Relaxed structures: P63/mmc AgAlO2(10-10) on P42/mnm TiO2(100)

2 cells of AgAlO2(10-10) on 5 of TiO2(100), with [1-210] along [01-1]; the film is strained by +1.8% and −5.0% in the plane and +1.3% along its normal. The learned potential PET-MAD placed the film on the substrate, for up to three pairs of terminations. DFT then relaxed up to 6 Å on each side of the interface, with the rest of the substrate held and the rest of the film rigid, and the same atoms of each slab alone.

The interface (32 Ag, 32 Al, 144 O and 40 Ti atoms), relaxed in r2SCAN+rVV10:
248
Lattice="2.9574 4.5875 0 -11.8296 4.5875 0 0 0 53.76" pbc="T T F"
O -2.959 1.715 7.101
O -0.002 1.715 7.101
O -8.874 6.302 7.101
O -5.917 6.302 7.101
O -2.959 6.302 7.101
Ti -4.44 2.211 8.076
Ti -1.482 2.211 8.076
Ti -10.354 6.798 8.076
Ti -7.397 6.798 8.076
Ti -4.44 6.798 8.076
O -5.912 3.413 8.858
O -2.955 3.413 8.858
O 0.003 3.413 8.858
O -8.87 8 8.858
O -5.912 8 8.858
O -1.478 1.005 9.444
O -10.35 5.592 9.444
O -7.393 5.592 9.444
O -4.435 5.592 9.444
O -1.478 5.592 9.444
Ti -8.882 4.555 10.318
Ti -5.924 4.555 10.318
Ti -2.967 4.555 10.318
Ti -0.01 4.555 10.318
Ti -8.882 9.142 10.318
O -7.394 3.74 11.213
O -4.437 3.74 11.213
O -1.479 3.74 11.213
O 1.478 3.74 11.213
O -7.394 8.327 11.213
O -2.957 1.45 11.727
O 0.001 1.45 11.727
O -8.872 6.037 11.727
O -5.914 6.037 11.727
O -2.957 6.037 11.727
Ti -4.436 2.294 12.631
Ti -1.479 2.294 12.631
Ti 1.479 2.294 12.631
Ti -7.394 6.881 12.631
Ti -4.436 6.881 12.631
O -5.915 3.192 13.529
O -2.957 3.192 13.529
O 0 3.192 13.529
O -8.872 7.779 13.529
O -5.915 7.779 13.529
O -1.479 0.898 14.027
O -10.351 5.485 14.027
O -7.394 5.485 14.027
O -4.436 5.485 14.027
O -1.479 5.485 14.027
Ti 0 0 14.925
Ti -8.872 4.588 14.925
Ti -5.915 4.588 14.925
Ti -2.957 4.588 14.925
Ti 0 4.587 14.925
O -7.394 3.689 15.823
O -4.436 3.689 15.823
O -1.479 3.689 15.823
O 1.479 3.689 15.823
O -7.394 8.277 15.823
O -2.957 1.396 16.321
O 0 1.396 16.321
O -8.872 5.983 16.321
O -5.915 5.983 16.321
O -2.957 5.983 16.321
Ti -4.436 2.294 17.219
Ti -1.479 2.294 17.219
Ti 1.479 2.294 17.219
Ti -7.394 6.881 17.219
Ti -4.436 6.881 17.219
O -5.915 3.192 18.117
O -2.957 3.192 18.117
O 0 3.192 18.117
O -8.872 7.779 18.117
O -5.915 7.779 18.117
O -1.479 0.898 18.615
O -10.351 5.485 18.615
O -7.394 5.485 18.615
O -4.436 5.485 18.615
O -1.479 5.485 18.615
Ti 0 0 19.513
Ti -8.872 4.588 19.513
Ti -5.915 4.588 19.513
Ti -2.957 4.588 19.513
Ti 0 4.587 19.513
O -7.394 3.728 20.426
O -4.445 3.718 20.395
O -1.472 3.722 20.398
O 1.484 3.735 20.415
O -7.388 8.318 20.408
O -2.95 1.421 20.932
O 0.011 1.436 20.937
O -8.873 6.028 20.927
O -5.896 6.019 20.943
O -2.976 6.005 20.958
Ti -4.436 2.257 21.81
Ti -1.466 2.253 21.828
Ti -7.389 6.832 21.825
Ti -10.344 6.871 21.832
Ti -4.44 6.881 21.852
O -2.938 3.328 22.586
O -5.934 3.308 22.697
O 0.008 3.31 22.699
O -8.849 7.893 22.69
O -5.921 7.882 22.715
O -1.472 1.108 23.306
O -10.333 5.7 23.273
O -7.395 5.671 23.257
O -1.439 5.714 23.267
O -4.465 5.711 23.355
Ti -2.957 4.514 23.957
Ti -8.871 4.529 24.071
Ti -5.89 4.481 24.125
Ti 0.013 4.495 24.114
Ti -8.864 9.098 24.066
O -4.374 3.752 24.861
O 1.518 3.92 25.021
O -1.52 3.958 24.951
O -10.348 4.066 25.093
O -7.41 4.09 25.1
Ag -3.382 3.564 27.128
Ag -1.881 5.852 27.134
O -5.183 4.804 27.226
O -1.594 2.374 27.287
O -0.13 4.704 27.29
O -3.6 7.012 27.314
Al -1.672 0.812 28.141
Al -0.205 3.113 28.129
Al -6.53 4.037 28.112
Al -5.046 6.333 28.134
Ag -10.011 4.715 28.742
O 0.044 1.329 28.811
O -8.229 3.515 28.776
O 1.511 3.624 28.794
O -6.764 5.817 28.833
Ag -8.538 7.014 28.765
Ag -4.097 2.42 29.713
Ag -2.619 4.711 29.713
O -2.329 1.233 29.82
O -0.851 3.528 29.815
O -5.859 3.615 29.797
O -4.384 5.901 29.808
Al -0.743 1.834 30.597
Al -7.428 3.001 30.597
Al 0.73 4.13 30.599
Al -5.967 5.302 30.593
O 0.814 2.453 31.405
O -7.515 4.675 31.409
O 2.293 4.745 31.405
Ag -9.265 5.857 31.352
O -6.032 6.976 31.408
Ag -7.785 8.153 31.353
O -1.572 2.368 32.265
Ag -3.349 3.563 32.252
O -0.094 4.661 32.266
O -5.124 4.762 32.26
Ag -1.869 5.856 32.252
O -3.642 7.054 32.261
Al -1.498 0.695 33.096
Al -0.02 2.989 33.096
Al -6.673 4.138 33.097
Al -5.194 6.432 33.097
O 0.064 1.313 33.934
O -8.233 3.522 33.935
O 1.542 3.606 33.934
Ag -10.002 4.706 33.926
O -6.755 5.815 33.935
Ag -8.524 7 33.926
O -2.319 1.225 34.776
Ag -4.088 2.413 34.785
O -0.84 3.519 34.776
O -5.85 3.61 34.777
Ag -2.609 4.707 34.785
O -4.372 5.904 34.777
Al -0.759 1.842 35.613
Al -7.412 2.991 35.615
Al 0.72 4.136 35.613
Al -5.934 5.285 35.615
Ag -9.263 5.853 36.444
Ag -7.784 8.147 36.444
O 0.803 2.459 36.452
O -7.494 4.668 36.453
O 2.282 4.753 36.452
O -6.015 6.962 36.453
O -1.58 2.372 37.294
Ag -3.348 3.56 37.303
O -0.101 4.666 37.294
O -5.111 4.757 37.295
Ag -1.87 5.854 37.303
O -3.632 7.05 37.295
Al -1.498 0.695 38.131
Al -0.02 2.989 38.131
Al -6.673 4.138 38.133
Al -5.194 6.432 38.133
O 0.064 1.313 38.97
O -8.233 3.522 38.971
O 1.542 3.606 38.97
Ag -10.002 4.706 38.962
O -6.755 5.815 38.971
Ag -8.524 7 38.962
O -2.319 1.225 39.812
Ag -4.088 2.413 39.821
O -0.84 3.519 39.812
O -5.85 3.61 39.813
Ag -2.609 4.707 39.821
O -4.372 5.904 39.813
Al -0.759 1.842 40.649
Al 0.72 4.136 40.649
Al -7.412 2.991 40.65
Al -5.934 5.285 40.65
O 0.793 2.464 41.481
O -7.485 4.662 41.481
O 2.272 4.758 41.481
Ag -9.261 5.858 41.502
O -6.007 6.956 41.481
Ag -7.782 8.152 41.502
O -1.595 2.381 42.337
O -5.096 4.745 42.338
O -0.117 4.675 42.337
O -3.617 7.039 42.338
Ag -3.346 3.562 42.379
Ag -1.867 5.856 42.379
Al -1.515 0.705 43.151
Al -0.036 2.998 43.151
Al -6.658 4.128 43.151
Al -5.179 6.422 43.151
O 0.067 1.308 43.928
O -8.238 3.524 43.928
O 1.545 3.602 43.928
O -6.759 5.818 43.928
Ag -10 4.711 44.045
Ag -8.521 7.004 44.045
O -2.299 1.212 44.946
O -0.82 3.505 44.946
O -5.872 3.621 44.948
O -4.394 5.915 44.948
Ag -4.086 2.417 44.956
Ag -2.607 4.711 44.956
Al -0.582 1.725 45.624
Al -7.59 3.108 45.625
Al 0.896 4.019 45.624
Al -6.112 5.402 45.625
O 0.813 2.448 46.474
O -7.507 4.679 46.475
O 2.292 4.742 46.474
O -6.028 6.972 46.475
Ag -9.26 5.859 46.658
Ag -7.781 8.153 46.658

The strained slab of P63/mmc AgAlO2(10-10) alone (32 Ag, 32 Al and 64 O atoms), relaxed in r2SCAN+rVV10:
128
Lattice="2.9574 4.5875 0 -11.8296 4.5875 0 0 0 33.6" pbc="T T F"
Ag -3.337 3.562 7.033
Ag -1.858 5.856 7.033
O -1.587 2.386 7.201
O -5.087 4.738 7.202
O -0.108 4.679 7.201
O -3.608 7.032 7.202
Al -1.67 0.814 8.053
Al -0.191 3.108 8.053
Al -6.483 4.015 8.053
Al -5.004 6.309 8.053
O 0.052 1.324 8.722
O -8.205 3.505 8.723
O 1.531 3.618 8.722
Ag -9.991 4.708 8.71
O -6.726 5.799 8.724
Ag -8.513 7.002 8.71
Ag -4.077 2.415 9.634
Ag -2.598 4.709 9.634
O -2.315 1.228 9.739
O -0.836 3.522 9.739
O -5.838 3.602 9.74
O -4.36 5.895 9.74
Al -0.732 1.831 10.52
Al -7.42 2.999 10.521
Al 0.746 4.124 10.52
Al -5.942 5.293 10.521
O 0.827 2.448 11.33
O -7.501 4.675 11.331
O 2.305 4.742 11.33
Ag -9.253 5.855 11.291
O -6.023 6.969 11.331
Ag -7.774 8.149 11.291
O -1.562 2.364 12.188
Ag -3.338 3.561 12.176
O -0.083 4.658 12.188
O -5.113 4.759 12.19
Ag -1.859 5.855 12.176
O -3.634 7.053 12.189
Al -1.49 0.694 13.023
Al -0.011 2.987 13.023
Al -6.664 4.136 13.024
Al -5.185 6.43 13.024
O 0.072 1.311 13.861
O -8.224 3.52 13.862
O 1.551 3.605 13.861
Ag -9.993 4.705 13.853
O -6.746 5.814 13.862
Ag -8.515 6.998 13.853
O -2.31 1.224 14.703
Ag -4.079 2.412 14.712
O -0.832 3.517 14.703
O -5.841 3.608 14.704
Ag -2.6 4.705 14.712
O -4.363 5.902 14.704
Al -0.75 1.84 15.54
Al -7.403 2.99 15.542
Al 0.729 4.134 15.54
Al -5.925 5.283 15.542
O 0.812 2.458 16.379
O -7.485 4.667 16.38
O 2.29 4.752 16.379
Ag -9.254 5.851 16.371
O -6.006 6.96 16.38
Ag -7.775 8.145 16.371
O -1.571 2.37 17.221
Ag -3.34 3.558 17.23
O -0.092 4.664 17.221
O -5.102 4.755 17.222
Ag -1.861 5.852 17.23
O -3.623 7.049 17.222
Al -1.49 0.694 18.058
Al -0.011 2.987 18.058
Al -6.664 4.136 18.059
Al -5.185 6.43 18.059
O 0.072 1.311 18.897
O -8.224 3.52 18.898
O 1.551 3.605 18.897
Ag -9.993 4.705 18.889
O -6.746 5.814 18.898
Ag -8.515 6.998 18.889
O -2.31 1.224 19.738
Ag -4.079 2.412 19.748
O -0.832 3.517 19.738
O -5.841 3.608 19.74
Ag -2.6 4.705 19.748
O -4.363 5.902 19.74
Al -0.75 1.84 20.576
Al -7.403 2.99 20.577
Al 0.729 4.134 20.576
Al -5.925 5.283 20.577
O 0.802 2.463 21.408
O -7.476 4.661 21.408
O 2.28 4.756 21.408
Ag -9.252 5.856 21.429
O -5.998 6.955 21.408
Ag -7.773 8.15 21.429
O -1.586 2.38 22.264
Ag -3.337 3.561 22.306
O -5.087 4.743 22.265
O -0.108 4.673 22.264
Ag -1.858 5.855 22.306
O -3.608 7.037 22.265
Al -1.506 0.703 23.078
Al -0.027 2.997 23.078
Al -6.649 4.127 23.078
Al -5.17 6.42 23.078
O 0.075 1.306 23.855
O -8.229 3.523 23.855
O 1.554 3.6 23.855
O -6.75 5.816 23.855
Ag -9.991 4.709 23.972
Ag -8.512 7.003 23.972
O -2.29 1.21 24.873
Ag -4.077 2.415 24.884
O -0.811 3.504 24.873
O -5.864 3.62 24.875
Ag -2.598 4.709 24.884
O -4.385 5.913 24.875
Al -0.573 1.723 25.551
Al -7.581 3.107 25.552
Al 0.905 4.017 25.551
Al -6.103 5.401 25.552
O 0.822 2.446 26.401
O -7.498 4.677 26.402
O 2.301 4.74 26.401
O -6.019 6.971 26.402
Ag -9.251 5.858 26.585
Ag -7.772 8.152 26.585
